Relaxed structures: Fm-3m LiCl(100) on I-42m Ag2ZnSnS4(001)

5 cells of LiCl(100) on 2 of Ag2ZnSnS4(001), with [031] along [110]; the film is strained by −4.1% and −4.1% in the plane and +3.1% along its normal. The learned potential PET-MAD placed the film on the substrate, for up to three pairs of terminations. DFT then relaxed up to 6 Å on each side of the interface, with the rest of the substrate held and the rest of the film rigid, and the same atoms of each slab alone.

The interface (16 Ag, 40 Cl, 40 Li, 32 S, 8 Sn and 8 Zn atoms), relaxed in r2SCAN+rVV10:
144
Lattice="5.4507 5.4507 0 -5.4507 5.4507 0 0 0 57.6" pbc="T T F"
Ag -2.735 5.455 7.152
Ag 2.716 5.455 7.152
S 1.13 1.625 7.564
S -1.142 3.839 7.559
S 1.13 7.076 7.564
S -1.142 9.29 7.559
Sn -0.003 0.004 9.009
Zn -2.727 2.728 8.95
Zn 2.724 2.728 8.95
Sn -0.003 5.455 9.009
S -4.029 4.066 10.398
S 1.421 4.066 10.398
S -1.426 6.847 10.399
S 4.025 6.847 10.399
Ag 0 2.725 12.04
Ag -2.725 5.451 12.04
Ag 2.725 5.451 12.04
Ag 0 8.176 12.04
S 1.328 1.328 13.679
S -1.328 4.122 13.679
S 4.122 4.122 13.679
S 1.328 6.779 13.679
Zn 0 0 15.078
Sn -2.725 2.725 15.078
Sn 2.725 2.725 15.078
Zn 0 5.451 15.078
S -1.328 1.328 16.477
S -4.122 4.122 16.477
S 1.328 4.122 16.477
S -1.328 6.779 16.477
Ag 0 2.725 18.116
Ag -2.725 5.451 18.116
Ag 2.725 5.451 18.116
Ag 0 8.176 18.116
S 1.397 1.397 19.755
S -1.397 4.054 19.755
S 4.054 4.054 19.755
S 1.397 6.848 19.755
Sn 0 0 21.154
Zn -2.725 2.725 21.154
Zn 2.725 2.725 21.154
Sn 0 5.451 21.154
S -1.397 1.397 22.553
S -4.054 4.054 22.553
S 1.397 4.054 22.553
S -1.397 6.848 22.553
Ag 0 2.725 24.192
Ag -2.725 5.451 24.192
Ag 2.725 5.451 24.192
Ag 0 8.176 24.192
S 1.288 1.324 25.847
S -1.315 4.101 25.829
S 1.31 6.796 25.829
S -1.288 9.576 25.846
Sn 2.72 2.731 27.209
Zn -0.01 5.455 27.241
Sn 2.728 8.167 27.241
Zn 0.005 10.895 27.317
S 1.554 4.338 28.624
S -1.572 6.575 28.626
S -3.86 4.323 28.694
S 3.871 6.565 28.691
Ag -0.08 2.818 29.31
Ag 0.068 8.093 29.304
Cl -1.137 3.2 31.999
Li -3.335 4.305 32.014
Li 3.219 6.432 32.022
Cl 1.02 7.536 32.002
Cl -0.063 10.813 32.033
Cl 2.117 4.27 32.159
Cl -2.242 6.464 32.151
Li 1.057 2.082 32.31
Li -0.063 5.37 32.257
Li -1.182 8.645 32.303
Li -0.062 10.816 34.647
Li -1.17 3.189 34.748
Cl -3.337 4.267 34.708
Li 2.128 4.294 34.665
Cl -0.062 5.368 34.746
Li -2.252 6.443 34.676
Cl 3.215 6.468 34.707
Li 1.046 7.548 34.726
Cl 1.016 2.099 34.757
Cl -1.14 8.634 34.756
Li 1.027 2.097 37.353
Cl -1.153 3.187 37.353
Li -3.333 4.277 37.353
Cl 2.117 4.277 37.353
Li -0.063 5.368 37.353
Cl -2.243 6.458 37.353
Li 3.208 6.458 37.353
Cl 1.027 7.548 37.353
Li -1.153 8.638 37.353
Cl -0.063 10.818 37.353
Cl 1.027 2.097 39.974
Li -1.153 3.187 39.974
Cl -3.333 4.277 39.974
Li 2.117 4.277 39.974
Cl -0.063 5.368 39.974
Li -2.243 6.458 39.974
Cl 3.208 6.458 39.974
Li 1.027 7.548 39.974
Cl -1.153 8.638 39.974
Li -0.063 10.818 39.974
Li 1.027 2.097 42.594
Cl -1.153 3.187 42.594
Li -3.333 4.277 42.594
Cl 2.117 4.277 42.594
Li -0.063 5.368 42.594
Cl -2.243 6.458 42.594
Li 3.208 6.458 42.594
Cl 1.027 7.548 42.594
Li -1.153 8.638 42.594
Cl -0.063 10.818 42.594
Cl 1.027 2.097 45.215
Li -1.153 3.187 45.215
Cl -3.333 4.277 45.215
Li 2.117 4.277 45.215
Cl -0.063 5.368 45.215
Li -2.243 6.458 45.215
Cl 3.208 6.458 45.215
Li 1.027 7.548 45.215
Cl -1.153 8.638 45.215
Li -0.063 10.818 45.215
Cl -1.153 3.187 47.8
Cl 2.117 4.277 47.8
Cl -2.243 6.457 47.8
Cl 1.027 7.548 47.8
Cl -0.063 10.818 47.8
Li 1.03 2.097 47.884
Li -3.331 4.278 47.884
Li -0.06 5.368 47.884
Li 3.21 6.458 47.884
Li -1.151 8.638 47.884
Li -1.151 3.189 50.26
Li 2.119 4.279 50.26
Li -2.241 6.46 50.26
Li 1.029 7.55 50.26
Li -0.061 10.82 50.26
Cl 1.026 2.099 50.464
Cl -3.335 4.28 50.464
Cl -0.064 5.37 50.464
Cl 3.206 6.46 50.464
Cl -1.154 8.64 50.464

The strained slab of Fm-3m LiCl(100) alone (40 Cl and 40 Li atoms), relaxed in r2SCAN+rVV10:
80
Lattice="5.4507 5.4507 0 -5.4507 5.4507 0 0 0 32" pbc="T T F"
Cl -1.157 3.188 6.817
Cl 2.116 4.278 6.815
Cl -2.246 6.457 6.81
Cl 1.024 7.546 6.817
Cl -0.066 10.817 6.813
Li 1.021 2.101 7.022
Li -3.335 4.278 7.021
Li -0.068 5.367 7.024
Li 3.208 6.463 7.03
Li -1.156 8.64 7.022
Li -1.157 3.19 9.42
Li 2.113 4.282 9.389
Li -2.247 6.461 9.379
Li 1.025 7.549 9.386
Li -0.069 10.819 9.391
Cl 1.025 2.098 9.483
Cl -3.334 4.279 9.485
Cl -0.066 5.367 9.484
Cl 3.204 6.458 9.486
Cl -1.156 8.639 9.484
Li 1.024 2.1 12.078
Cl -1.156 3.19 12.078
Li -3.337 4.28 12.078
Cl 2.114 4.28 12.078
Li -0.066 5.37 12.078
Cl -2.246 6.46 12.078
Li 3.204 6.46 12.078
Cl 1.024 7.551 12.078
Li -1.156 8.641 12.078
Cl -0.066 10.821 12.078
Cl 1.024 2.1 14.699
Li -1.156 3.19 14.699
Cl -3.337 4.28 14.699
Li 2.114 4.28 14.699
Cl -0.066 5.37 14.699
Li -2.246 6.46 14.699
Cl 3.204 6.46 14.699
Li 1.024 7.551 14.699
Cl -1.156 8.641 14.699
Li -0.066 10.821 14.699
Li 1.024 2.1 17.32
Cl -1.156 3.19 17.32
Li -3.337 4.28 17.32
Cl 2.114 4.28 17.32
Li -0.066 5.37 17.32
Cl -2.246 6.46 17.32
Li 3.204 6.46 17.32
Cl 1.024 7.551 17.32
Li -1.156 8.641 17.32
Cl -0.066 10.821 17.32
Cl 1.024 2.1 19.94
Li -1.156 3.19 19.94
Cl -3.337 4.28 19.94
Li 2.114 4.28 19.94
Cl -0.066 5.37 19.94
Li -2.246 6.46 19.94
Cl 3.204 6.46 19.94
Li 1.024 7.551 19.94
Cl -1.156 8.641 19.94
Li -0.066 10.821 19.94
Cl -1.157 3.19 22.526
Cl 2.114 4.28 22.526
Cl -2.247 6.46 22.526
Cl 1.024 7.55 22.526
Cl -0.066 10.821 22.526
Li 1.026 2.1 22.61
Li -3.334 4.28 22.61
Li -0.064 5.371 22.61
Li 3.207 6.461 22.61
Li -1.154 8.641 22.61
Li -1.154 3.192 24.985
Li 2.116 4.282 24.985
Li -2.244 6.462 24.985
Li 1.026 7.553 24.985
Li -0.064 10.823 24.985
Cl 1.023 2.102 25.19
Cl -3.338 4.282 25.19
Cl -0.067 5.372 25.19
Cl 3.203 6.463 25.19
Cl -1.158 8.643 25.19
